Relaxed structures from a DFT study of interstitial H near the interface of HfO2/SiO2 on Si0.75Ge0.25(001) strained to Si

They can include metastable forms and reference structures, such as a clean host or a free molecule. Learned potentials proposed many of the starting structures, and made any amorphous part.

A periodic cell (Ge22H5Hf33O130Si100, net moment 1 μB), relaxed in r2SCAN:
290
Lattice="10.8885 0 0 0 10.8885 0 1.0626 -0.3853 38.1647" pbc="T T T"
O 2.839 2.766 0.077
O 8.322 8.112 0.126
Si 4.04 3.87 0.22
Si 9.465 9.269 0.206
Si 1.61 1.727 0.321
Si 1.963 7.113 0.314
Si 7.256 6.923 0.423
Si 7.491 1.805 0.482
Si 9.155 3.549 0.479
Si 0.209 8.145 1.528
Ge 2.795 0.045 1.576
Si 8.499 0.055 1.629
Si 5.663 2.776 1.606
Si 3.053 5.528 1.618
Ge 5.589 8.161 1.557
Ge 0.073 2.734 1.768
Ge 8.343 5.349 1.765
Si 4.27 1.376 2.93
Ge 6.979 9.62 2.928
Ge 1.55 4.219 2.984
Si 9.796 6.792 2.987
Si 1.495 9.525 2.985
Si 6.902 4.085 3.138
Si 4.322 6.826 3.075
Si 9.75 1.29 3.178
Ge 8.363 8.17 4.335
Si 5.592 0.047 4.362
Si 8.329 2.711 4.433
Ge 2.919 2.753 4.357
Si 0.197 5.505 4.442
Si 2.899 8.204 4.362
Si 0.235 -0.043 4.483
Si 5.634 5.492 4.493
Si 1.575 1.376 5.8
Si 6.962 1.36 5.752
Si 4.25 4.123 5.78
Si 9.722 4.095 5.78
Si 7.021 6.836 5.819
Si 1.565 6.853 5.756
Si 9.711 9.52 5.773
Si 4.271 9.552 5.762
Ge 8.337 0.003 7.144
Ge 5.599 2.723 7.136
Si 2.952 0.047 7.161
Si 11.085 2.735 7.161
Ge 2.898 5.487 7.169
Si 8.395 5.477 7.165
Ge 11.052 8.147 7.16
Si 5.64 8.199 7.164
Si 9.722 1.372 8.527
Si 1.531 4.108 8.549
Ge 6.986 4.123 8.536
Ge 1.552 9.57 8.534
Si 4.279 1.377 8.581
Si 4.304 6.827 8.55
Si 9.71 6.801 8.596
Si 6.99 9.536 8.567
Si 5.674 0.033 9.934
Si 11.023 0.004 9.91
Ge 8.344 2.704 9.949
Si 2.935 2.795 9.901
Si 11.081 5.45 9.95
Si 5.621 5.471 9.945
Si 8.347 8.184 9.944
Ge 2.945 8.181 9.955
Si 1.54 1.397 11.133
Si 9.689 4.115 11.287
Si 1.547 6.809 11.328
Si 6.974 6.829 11.291
Si 4.357 9.566 11.29
Si 6.988 1.345 11.397
Si 4.297 4.115 11.358
Si 9.682 9.545 11.353
Ge 2.943 0.108 12.512
Ge 11.044 2.659 12.548
Si 2.963 5.534 12.705
Ge 8.321 5.474 12.699
Ge 5.668 8.191 12.75
Si 11.082 8.181 12.684
Si 8.323 -0.023 12.8
Si 5.647 2.732 12.765
Ge 1.551 4.071 13.889
Si 1.632 9.595 13.88
Si 4.274 1.33 14.08
Si 9.756 1.318 14.069
Si 9.732 6.848 14.083
Si 6.972 4.1 14.167
Si 4.224 6.908 14.19
Ge 7.022 9.522 14.353
Si 2.629 2.501 15.236
Si 10.907 5.21 15.238
Si 0.533 0.175 15.306
Si 8.699 2.966 15.327
Si 3.245 8.767 15.356
Si 5.04 10.415 15.404
Si 5.827 5.755 15.454
Si 8.241 7.831 15.632
O 1.556 1.375 15.749
O 9.804 4.099 15.806
O 7.05 6.749 15.892
H 0.787 5.819 16.344
O 3.061 3.3 16.582
O 8.166 2.189 16.665
O 11.175 10.243 16.713
H 5.279 -0.041 16.812
O 2.46 8.643 16.827
O 5.107 5.404 16.876
O 8.888 8.068 17.129
Si 1.263 9.358 17.684
Si 2.589 3.373 18.127
O 6.468 3.544 18.055
Si 7.853 2.71 18.165
O 1.063 3.966 18.236
O 10.026 5.901 18.166
Si 5.308 4.647 18.281
Si 9.778 7.49 18.367
O 11.209 8.244 18.385
O 2.681 1.894 18.748
O 9.222 3.458 18.658
O 3.821 4.214 18.8
Si 10.498 4.48 18.812
O 1.953 10.258 18.839
O 7.447 1.492 19.124
O 5.945 5.572 19.451
Si 2.061 0.749 19.686
O 8.997 7.73 19.798
O 0.561 1.27 20.052
O 6.663 10.064 20.144
Si 7.528 0.539 20.414
O 10.727 4.724 20.383
O 9.123 0.248 20.603
O 2.924 0.559 21.035
Si 6.388 5.18 20.963
Si 10.386 1.024 21.218
O 7.832 4.522 21.234
Si 9.195 7.982 21.391
Hf 5.999 8.79 21.473
O 5.286 4.147 21.593
O 6.386 6.651 21.671
O 10.367 8.943 21.749
O 7.071 1.206 21.805
O 3.252 5.745 21.823
Hf 9.716 4.453 21.99
O 4.149 8.218 22.044
O 10.029 2.407 22.063
O 9.322 6.57 22.243
O 7.856 8.564 22.22
O 2.854 3.128 22.324
Si 3.89 4.353 22.35
O 1.55 7.684 22.312
O 11.042 0.269 22.498
Si 3.014 7.172 22.531
O 5.39 10.267 22.737
Hf 3.149 1.02 22.945
O 11.293 4.802 23.305
Hf 0.694 9.222 23.286
O 2.585 9.943 23.45
Hf 7.581 6.625 23.495
Hf 6.579 0.837 23.694
O 4.903 1.945 23.744
O 1.593 1.8 23.892
O 3.841 4.587 24.008
O 6.47 4.995 23.977
Hf 10.436 1.527 24.119
O 8.861 4.852 24.111
O 8.41 1.968 24.166
O 3.347 7.194 24.207
O 5.88 7.602 24.202
Hf 1.847 3.814 24.331
Hf 4.439 9.181 24.287
O 11.464 7.816 24.821
Hf 10.432 6.02 24.892
O 8.733 7.44 24.947
O 10.639 10.588 24.895
Hf 5.04 5.909 25.143
O 6.223 10.133 25.05
O 3.719 0.32 25.219
Hf 7.504 3.593 25.17
O 11.002 3.059 25.418
O 1.382 5.466 25.625
O 6.582 1.657 25.704
Hf 4.543 2.183 25.88
O 2.719 2.997 26.058
O 5.589 3.997 26.088
Hf 2.158 7.302 26.17
O 3.718 8.757 26.19
O 6.703 6.256 26.479
O 3.761 6.008 26.668
O 8.607 9.755 26.681
O 9.794 5.981 26.767
Hf 6.822 -0.261 26.915
Hf 8.302 7.571 26.942
Hf 10.526 10.405 26.949
O 1.46 0.76 27.008
O 1.283 9.104 27.029
O 7.999 3.741 27.062
Hf 3.023 10.457 27.065
O 9.929 1.438 27.191
Hf 0.943 2.7 27.315
O 4.695 0.873 27.512
O 6.501 8.798 27.713
Hf 6.513 4.899 28.047
O 1.946 6.887 28.231
O 9.975 7.929 28.182
O 7.271 1.118 28.347
O 10.394 3.898 28.358
Hf 8.881 2.48 28.535
O 2.245 3.776 28.478
O 4.908 3.651 28.61
Hf 3.381 5.457 28.654
O 8.025 6.156 28.704
Hf 9.958 5.839 28.909
O 5.228 6.37 29.004
O 2.772 9.704 29.027
O 10.623 10.319 29.033
Hf 0.835 8.495 29.139
Hf 5.604 1.866 29.359
O 0.93 1.851 29.505
Hf 5.776 8.306 29.545
O 7.303 3.454 29.56
O 5.419 10.463 29.814
O 3.736 1.489 30.053
O 11.072 6.918 30.274
O 9.282 1.864 30.429
Hf 2.364 2.951 30.357
O 2.914 5.096 30.543
O 7.387 8.174 30.529
Hf 10.904 0.473 30.743
Hf 3.618 10.344 30.674
O 9.54 4.651 30.887
O 4.411 8.447 31.041
O 0.915 9.342 31.048
O 5.852 2.494 31.392
Hf 7.932 3.225 31.552
O 1.952 0.838 31.756
O 1.059 3.669 31.804
Si 10.579 4.483 32.104
Si 7.716 8.379 32.098
O 3.5 3.36 32.232
O 7.084 4.91 32.24
Hf 11.168 7.847 32.303
O 9.882 0.078 32.434
O 2.398 7.191 32.418
O 9.176 7.819 32.365
O 7.465 9.929 32.462
Hf 2.513 5.163 32.621
Si 4.835 2.584 32.669
O 7.8 1.683 32.78
O 11.237 5.788 32.779
O 3.221 9.817 32.845
O 6.507 7.568 32.92
O 4.269 1.097 33.037
Si 8.407 0.225 33.073
Si 2.756 0.453 33.142
O 4.731 5.923 33.106
Hf 4.065 7.93 33.106
O 9.757 3.551 33.192
Si 6.382 5.915 33.258
O 5.441 3.306 34
O 11.192 8.698 34.095
O 1.932 0.747 34.462
O 2.449 5.193 34.586
O 8.257 0.042 34.697
O 7.191 5.811 34.674
Si 9.983 3.403 34.855
O 3.419 7.617 34.971
O 11.509 2.853 35.194
O 8.787 2.485 35.403
O 9.663 4.89 35.381
O 9.258 7.441 35.41
O 3.484 2.522 35.473
Si 5.11 2.782 35.526
Si 10.753 8.118 35.529
Si 1.956 1.933 35.578
Si 8.506 6.02 35.62
Si 2.449 6.452 35.599
Si 7.8 1.22 35.703
O 6.189 1.551 35.658
O 11.826 6.964 35.893
H 5.939 7.668 36.671
O 5.438 3.78 36.776
O 10.804 9.198 36.774
O 1.858 1.248 37.043
O 2.894 5.911 37.069
O 7.941 5.887 37.135
O 8.118 0.755 37.207
H 10.705 3.634 37.333
H 5.565 9.913 37.398
Si 5.435 8.494 37.799
O 3.87 8.083 38.081

A periodic cell (Ge22H5Hf33O130Si100, charge -1), relaxed in r2SCAN:
290
Lattice="10.8885 0 0 0 10.8885 0 1.0626 -0.3853 38.1647" pbc="T T T"
O 2.824 2.789 0.07
O 8.334 8.106 0.121
Si 4.034 3.869 0.238
Si 9.47 9.271 0.225
Si 1.93 7.082 0.316
Si 1.661 1.668 0.37
Si 7.275 6.911 0.441
Si 7.48 1.819 0.514
Si 9.155 3.55 0.501
Ge 3.014 10.817 1.387
Ge 5.586 8.148 1.519
Si 8.492 0.061 1.642
Si 5.646 2.779 1.637
Si 3.045 5.529 1.633
Si 0.231 8.18 1.553
Ge 0.092 2.72 1.74
Ge 8.364 5.359 1.784
Si 4.198 1.377 2.91
Si 1.571 9.625 2.917
Ge 6.943 9.631 2.913
Ge 1.525 4.226 2.988
Si 9.801 6.828 2.998
Si 6.897 4.107 3.14
Si 4.318 6.85 3.07
Si 9.752 1.312 3.175
Si 5.563 0.082 4.338
Si 2.891 8.249 4.334
Ge 8.347 8.2 4.327
Si 8.326 2.73 4.429
Ge 2.922 2.778 4.357
Si 0.195 5.536 4.445
Si 0.258 -0.029 4.45
Si 5.627 5.514 4.494
Si 6.95 1.376 5.736
Si 1.571 6.889 5.74
Si 9.717 9.553 5.747
Si 1.569 1.401 5.791
Si 4.238 4.149 5.782
Si 9.718 4.119 5.777
Si 7.018 6.859 5.816
Si 4.269 9.574 5.751
Ge 8.337 0.026 7.128
Ge 5.594 2.744 7.126
Ge 11.047 8.174 7.144
Si 2.949 0.07 7.15
Si 11.083 2.756 7.156
Ge 2.897 5.523 7.165
Si 8.392 5.5 7.162
Si 5.636 8.225 7.16
Si 9.717 1.395 8.52
Si 1.53 4.134 8.541
Ge 6.98 4.142 8.53
Si 4.302 6.854 8.549
Ge 1.548 9.594 8.525
Si 4.277 1.397 8.575
Si 9.711 6.826 8.587
Si 6.993 9.561 8.557
Si 11.02 0.027 9.903
Si 5.674 0.054 9.929
Ge 8.341 2.726 9.944
Si 2.933 2.818 9.894
Si 5.617 5.493 9.94
Si 11.081 5.474 9.944
Si 8.347 8.208 9.937
Ge 2.941 8.207 9.953
Si 1.537 1.42 11.128
Si 9.688 4.138 11.281
Si 1.546 6.832 11.326
Si 6.973 6.851 11.285
Si 4.355 9.589 11.288
Si 9.681 9.567 11.349
Si 6.986 1.367 11.394
Si 4.294 4.137 11.354
Ge 2.94 0.132 12.51
Ge 11.043 2.683 12.546
Ge 8.32 5.498 12.694
Si 2.961 5.555 12.704
Ge 5.666 8.211 12.748
Si 11.079 8.203 12.683
Si 8.322 -0.001 12.798
Si 5.645 2.754 12.762
Ge 1.55 4.092 13.893
Si 1.631 9.616 13.88
Si 9.755 1.34 14.07
Si 4.273 1.352 14.08
Si 9.729 6.869 14.084
Si 6.972 4.121 14.162
Si 4.224 6.927 14.191
Ge 7.02 9.543 14.352
Si 2.627 2.519 15.238
Si 10.902 5.229 15.239
Si 0.533 0.196 15.305
Si 8.697 2.988 15.327
Si 3.244 8.786 15.355
Si 5.038 10.436 15.404
Si 5.83 5.773 15.453
Si 8.238 7.851 15.632
O 1.555 1.394 15.76
O 9.801 4.12 15.818
O 7.047 6.77 15.905
H 0.776 5.838 16.351
O 3.061 3.311 16.593
O 8.159 2.214 16.67
O 11.173 10.265 16.718
H 5.27 -0.022 16.814
O 2.458 8.663 16.831
O 5.118 5.41 16.882
O 8.885 8.083 17.137
Si 1.261 9.378 17.682
Si 2.588 3.389 18.133
O 6.461 3.546 18.092
Si 7.854 2.72 18.173
O 1.062 3.982 18.247
O 10.025 5.919 18.187
Si 5.307 4.66 18.289
Si 9.776 7.51 18.371
O 11.206 8.266 18.392
O 9.22 3.473 18.669
O 2.678 1.916 18.77
O 3.818 4.233 18.808
Si 10.496 4.494 18.82
O 1.95 10.275 18.845
O 7.465 1.493 19.131
O 5.941 5.588 19.462
Si 2.058 0.762 19.695
O 8.998 7.75 19.808
O 11.444 1.278 20.067
O 6.662 10.072 20.158
Si 7.528 0.548 20.425
O 10.725 4.729 20.396
O 9.121 0.25 20.63
O 2.919 0.567 21.046
Si 6.386 5.188 20.971
Si 10.386 1.029 21.236
O 7.83 4.528 21.244
Si 9.193 7.99 21.402
Hf 5.998 8.795 21.484
O 5.283 4.155 21.602
O 6.386 6.657 21.684
O 7.063 1.217 21.814
O 3.248 5.751 21.833
O 10.364 8.947 21.772
Hf 9.715 4.458 22.001
O 4.147 8.222 22.049
O 10.028 2.412 22.08
O 7.854 8.57 22.233
O 2.854 3.133 22.336
O 9.318 6.575 22.251
O 1.549 7.69 22.325
Si 3.888 4.359 22.36
O 11.045 0.274 22.513
Si 3.013 7.178 22.542
O 5.39 10.27 22.75
Hf 3.149 1.024 22.956
O 11.293 4.804 23.318
Hf 0.694 9.227 23.304
Hf 7.582 6.629 23.508
O 2.587 9.946 23.462
Hf 6.579 0.841 23.706
O 4.901 1.946 23.758
O 1.593 1.802 23.905
O 3.84 4.595 24.017
O 6.471 4.998 23.986
Hf 10.437 1.529 24.138
O 8.86 4.855 24.122
O 8.41 1.968 24.178
O 3.348 7.201 24.217
O 5.88 7.606 24.215
Hf 1.848 3.817 24.346
Hf 4.439 9.187 24.304
O 11.464 7.817 24.836
Hf 10.431 6.021 24.908
O 10.64 10.589 24.909
O 8.733 7.441 24.961
O 6.226 10.136 25.062
O 3.721 0.318 25.234
Hf 7.502 3.595 25.184
Hf 5.042 5.91 25.155
O 11.004 3.06 25.432
O 1.383 5.468 25.637
O 6.582 1.659 25.716
Hf 4.544 2.178 25.9
O 2.721 2.996 26.068
O 5.588 3.996 26.094
Hf 2.16 7.302 26.185
O 3.721 8.757 26.206
O 6.705 6.252 26.49
O 3.762 6.007 26.676
O 8.607 9.754 26.695
O 9.794 5.979 26.781
Hf 6.82 -0.264 26.932
O 1.463 0.756 27.017
Hf 8.302 7.57 26.96
O 1.286 9.102 27.044
Hf 10.526 10.402 26.968
O 8 3.74 27.073
Hf 3.024 10.453 27.089
O 9.93 1.435 27.203
Hf 0.945 2.696 27.335
O 4.702 0.863 27.524
O 6.501 8.796 27.731
Hf 6.515 4.895 28.064
O 1.955 6.889 28.243
O 9.975 7.929 28.194
O 7.274 1.115 28.359
O 10.396 3.896 28.367
O 2.248 3.773 28.485
Hf 8.883 2.477 28.554
O 4.913 3.642 28.615
Hf 3.383 5.454 28.668
O 8.024 6.157 28.716
Hf 9.957 5.833 28.93
O 5.231 6.365 29.014
O 2.775 9.705 29.049
O 10.626 10.316 29.046
Hf 0.836 8.491 29.158
Hf 5.607 1.86 29.382
O 0.933 1.847 29.51
O 7.307 3.453 29.573
Hf 5.772 8.304 29.569
O 5.425 10.464 29.835
O 3.736 1.484 30.058
O 11.078 6.909 30.278
O 9.289 1.861 30.439
Hf 2.366 2.948 30.369
O 2.918 5.089 30.548
O 7.381 8.167 30.55
Hf 3.624 10.342 30.704
Hf 10.908 0.468 30.764
O 9.542 4.65 30.892
O 4.411 8.445 31.06
O 0.908 9.335 31.062
O 5.849 2.494 31.402
Hf 7.934 3.222 31.576
O 1.951 0.827 31.769
O 1.058 3.663 31.805
Si 10.578 4.474 32.113
Si 7.715 8.364 32.121
O 3.5 3.352 32.236
O 7.077 4.905 32.248
Hf 11.169 7.842 32.331
O 9.879 0.074 32.442
O 2.399 7.184 32.429
O 9.177 7.8 32.365
O 7.471 9.913 32.486
Hf 2.515 5.156 32.639
Si 4.833 2.577 32.684
O 7.792 1.667 32.776
O 11.237 5.782 32.782
O 6.506 7.556 32.942
O 3.214 9.807 32.864
O 4.267 1.082 33.023
Si 8.406 0.217 33.095
O 4.728 5.914 33.12
Si 2.751 0.446 33.164
O 9.756 3.535 33.19
Hf 4.056 7.919 33.152
Si 6.38 5.901 33.282
O 5.437 3.298 34.011
O 11.175 8.705 34.104
O 1.931 0.737 34.48
O 2.427 5.169 34.59
O 8.262 0.047 34.714
O 7.197 5.788 34.686
Si 9.989 3.393 34.868
O 3.395 7.574 34.986
O 11.507 2.831 35.203
O 8.772 2.493 35.395
O 9.681 4.894 35.353
O 9.242 7.441 35.403
O 3.482 2.512 35.464
Si 5.105 2.778 35.549
Si 10.735 8.122 35.544
Si 1.959 1.913 35.62
Si 8.515 6.008 35.634
Si 2.415 6.414 35.626
Si 7.796 1.225 35.726
O 6.185 1.544 35.656
O 11.798 6.951 35.874
H 5.863 7.418 36.745
O 5.44 3.781 36.784
O 10.801 9.198 36.781
O 1.878 1.229 37.071
O 2.809 5.838 37.089
O 7.986 5.849 37.149
H 5.67 9.73 37.139
O 8.119 0.775 37.225
H 10.646 3.64 37.333
Si 5.406 8.416 37.765
O 3.822 8.018 37.984

A periodic cell (Ge22H5Hf33O130Si100, net moment 1 μB), relaxed in r2SCAN:
290
Lattice="10.8885 0 0 0 10.8885 0 1.0626 -0.3853 38.1647" pbc="T T T"
O 8.349 8.122 0.14
Si 9.513 9.259 0.223
Si 1.755 1.869 0.292
Si 2.065 7.028 0.317
Si 4.124 9.391 0.31
Si 7.233 6.969 0.399
Si 7.522 1.806 0.539
Si 9.174 3.566 0.511
Si 4.2 3.894 0.615
Ge 2.893 0.103 1.535
Si 0.289 8.12 1.509
Si 8.552 0.042 1.654
Ge 0.149 2.773 1.744
Ge 5.633 8.173 1.657
Si 5.759 2.703 1.831
Ge 8.326 5.385 1.753
Si 3.067 5.518 1.798
Si 9.834 6.787 2.985
Si 1.567 9.546 2.961
Ge 7.056 9.61 3.002
Si 4.323 1.326 3.051
Ge 1.543 4.217 3.092
Si 9.831 1.307 3.163
Si 6.99 4.111 3.231
Si 4.376 6.845 3.18
Si 5.649 -0.004 4.449
Ge 2.954 2.737 4.411
Si 2.944 8.238 4.407
Ge 8.437 8.159 4.378
Si 0.296 -0.04 4.477
Si 8.423 2.714 4.47
Si 0.191 5.517 4.502
Si 5.684 5.489 4.57
Si 1.614 1.362 5.843
Si 7.022 1.366 5.777
Si 4.289 4.11 5.823
Si 1.594 6.868 5.779
Si 4.315 9.537 5.845
Si 9.779 9.526 5.793
Si 9.762 4.096 5.854
Si 7.078 6.84 5.872
Si 2.992 0.047 7.213
Ge 8.393 0.003 7.165
Si 0.245 2.729 7.209
Ge 5.65 2.717 7.169
Ge 2.932 5.491 7.189
Si 8.429 5.473 7.224
Ge 0.211 8.157 7.199
Si 5.688 8.184 7.224
Si 4.325 1.38 8.617
Si 9.763 1.369 8.565
Si 1.577 4.111 8.583
Ge 7.016 4.121 8.582
Si 4.341 6.812 8.589
Si 9.753 6.807 8.63
Si 7.041 9.542 8.596
Ge 1.593 9.57 8.581
Si 11.06 0.002 9.949
Si 2.98 2.8 9.934
Si 5.718 0.033 9.962
Ge 8.379 2.699 9.981
Si 5.65 5.462 9.989
Si 11.121 5.45 9.978
Ge 2.985 8.175 9.989
Si 8.388 8.187 9.975
Si 1.58 1.4 11.16
Si 9.724 4.116 11.31
Si 7.008 6.832 11.316
Si 4.396 9.566 11.313
Si 7.022 1.344 11.429
Si 4.33 4.111 11.401
Si 1.583 6.806 11.358
Si 9.717 9.544 11.389
Ge 2.983 0.108 12.536
Ge 11.076 2.66 12.568
Si 2.992 5.531 12.735
Ge 8.355 5.475 12.719
Si 11.116 8.177 12.713
Si 8.354 -0.025 12.829
Si 5.681 2.726 12.798
Ge 5.701 8.193 12.772
Ge 1.576 4.071 13.913
Si 1.666 9.596 13.898
Si 4.306 1.327 14.112
Si 9.786 1.321 14.088
Si 9.76 6.846 14.108
Si 7.003 4.104 14.185
Si 4.252 6.913 14.206
Ge 7.045 9.524 14.377
Si 0.559 0.171 15.319
Si 2.65 2.496 15.254
Si 8.727 2.969 15.341
Si 10.935 5.21 15.265
Si 3.271 8.763 15.379
Si 5.067 10.412 15.437
Si 5.85 5.757 15.465
Si 8.258 7.831 15.644
O 1.583 1.367 15.773
O 9.835 4.096 15.833
O 7.072 6.746 15.916
H 0.819 5.82 16.367
O 3.072 3.306 16.596
O 8.176 2.19 16.67
O 11.189 10.229 16.718
H 5.308 -0.048 16.846
O 2.475 8.628 16.843
O 5.108 5.403 16.875
O 8.904 8.083 17.137
Si 1.274 9.345 17.691
Si 2.589 3.377 18.136
O 6.465 3.544 18.055
Si 7.85 2.71 18.166
O 1.061 3.965 18.243
O 10.022 5.9 18.162
Si 5.305 4.648 18.28
Si 9.784 7.49 18.371
O 11.22 8.235 18.399
O 9.216 3.458 18.669
O 2.681 1.897 18.752
O 3.82 4.219 18.809
Si 10.494 4.481 18.812
O 1.96 10.254 18.841
O 7.436 1.486 19.113
O 5.942 5.578 19.444
Si 2.055 0.748 19.681
O 8.991 7.728 19.794
O 11.438 1.267 20.037
O 6.651 10.057 20.13
Si 7.516 0.533 20.4
O 10.719 4.735 20.382
O 9.111 0.247 20.593
O 2.913 0.557 21.031
Si 6.37 5.182 20.957
Si 10.374 1.025 21.203
O 7.813 4.522 21.23
Si 9.176 7.985 21.386
Hf 5.976 8.788 21.458
O 5.263 4.148 21.578
O 6.364 6.653 21.663
O 10.342 8.951 21.746
O 7.053 1.203 21.787
O 3.228 5.747 21.807
O 10.014 2.41 22.047
Hf 9.697 4.457 21.98
O 4.123 8.219 22.026
O 9.302 6.574 22.236
O 7.833 8.565 22.209
O 2.826 3.131 22.306
Si 3.866 4.353 22.33
O 1.523 7.683 22.302
O 11.032 0.275 22.484
Si 2.988 7.173 22.515
O 5.368 10.265 22.719
Hf 3.12 1.021 22.936
O 11.273 4.815 23.291
Hf 0.671 9.225 23.278
O 2.563 9.94 23.435
Hf 7.56 6.63 23.484
Hf 6.556 0.837 23.672
O 4.877 1.946 23.716
O 1.567 1.808 23.883
O 3.819 4.586 23.99
O 6.446 5 23.955
Hf 10.413 1.528 24.104
O 8.387 1.966 24.144
O 8.839 4.856 24.098
O 3.324 7.195 24.192
O 5.855 7.608 24.185
Hf 1.822 3.823 24.311
Hf 4.412 9.182 24.269
O 11.443 7.82 24.814
Hf 10.41 6.025 24.879
O 8.716 7.447 24.93
O 10.618 10.59 24.878
O 6.198 10.134 25.029
Hf 7.478 3.595 25.143
Hf 5.014 5.913 25.121
O 3.687 0.326 25.197
O 10.973 3.074 25.393
O 1.36 5.471 25.614
O 6.553 1.661 25.677
Hf 4.513 2.192 25.84
O 2.691 3.004 26.038
O 5.565 4.001 26.062
Hf 2.134 7.307 26.163
O 3.692 8.766 26.177
O 6.681 6.266 26.452
O 3.742 6.017 26.654
O 8.586 9.759 26.656
O 9.771 5.99 26.755
Hf 6.802 -0.263 26.887
Hf 8.281 7.578 26.922
Hf 10.502 10.414 26.935
O 1.433 0.771 26.993
O 7.978 3.754 27.029
O 1.258 9.114 27.02
Hf 2.992 10.463 27.054
O 9.9 1.449 27.153
Hf 0.909 2.712 27.285
O 4.664 0.884 27.475
O 6.486 8.799 27.694
Hf 6.487 4.914 28.019
O 1.923 6.899 28.221
O 9.95 7.935 28.169
O 7.246 1.126 28.305
O 10.361 3.908 28.338
Hf 8.854 2.49 28.501
O 2.203 3.788 28.453
O 4.869 3.676 28.571
Hf 3.36 5.463 28.638
O 7.994 6.178 28.687
Hf 9.928 5.847 28.896
O 5.207 6.384 28.993
O 2.729 9.722 29.03
O 10.58 10.329 29.015
Hf 11.685 8.505 29.133
Hf 5.558 1.871 29.273
O 0.861 1.855 29.487
O 7.278 3.481 29.504
Hf 5.776 8.316 29.532
O 5.392 10.467 29.761
O 3.686 1.493 29.996
Hf 2.305 2.947 30.317
O 11.041 6.918 30.264
O 9.223 1.869 30.404
O 2.878 5.1 30.522
O 7.393 8.241 30.524
Hf 10.837 0.479 30.74
Hf 3.612 10.362 30.658
O 9.513 4.652 30.876
O 4.411 8.47 31.031
O 11.715 9.346 31.043
O 5.829 2.442 31.271
Hf 7.886 3.242 31.501
O 1.876 0.831 31.728
O 1.026 3.671 31.79
Si 10.549 4.488 32.097
Si 7.696 8.423 32.101
O 3.46 3.328 32.159
O 7.049 4.938 32.167
Hf 11.143 7.847 32.303
O 2.387 7.172 32.385
O 9.153 7.856 32.386
O 9.832 0.133 32.468
Si 4.788 2.505 32.516
O 7.433 9.961 32.502
Hf 2.492 5.15 32.593
O 7.753 1.734 32.759
O 11.218 5.791 32.768
O 3.122 9.777 32.821
O 4.214 1.017 32.877
O 6.474 7.591 32.885
Si 8.35 0.285 33.102
Si 2.68 0.42 33.1
O 4.725 5.919 33.1
Hf 4.043 7.925 33.081
O 9.737 3.58 33.205
Si 6.38 5.934 33.215
O 5.47 3.206 33.788
O 11.242 8.682 34.104
O 1.916 0.751 34.448
O 2.436 5.209 34.567
O 7.251 5.847 34.594
O 8.129 0.154 34.728
Si 9.99 3.45 34.86
O 3.424 7.619 34.958
O 11.513 2.881 35.181
O 3.466 2.576 35.317
Si 5.065 2.932 35.343
O 8.808 2.542 35.44
O 9.686 4.937 35.399
O 9.294 7.478 35.406
Si 1.967 1.969 35.533
Si 10.794 8.131 35.547
Si 8.52 6.067 35.596
Si 2.463 6.457 35.593
Si 7.759 1.344 35.761
O 6.184 1.826 35.782
O 11.862 6.977 35.956
O 5.268 4.275 36.214
H 4.478 4.803 36.419
O 10.841 9.213 36.79
O 1.98 1.343 37.026
O 2.977 5.849 37.036
O 7.899 5.986 37.094
O 8.07 0.837 37.254
H 10.687 3.623 37.342
H 5.836 9.548 37.252
O 4.071 7.895 38.02
O 4.072 2.507 38.157
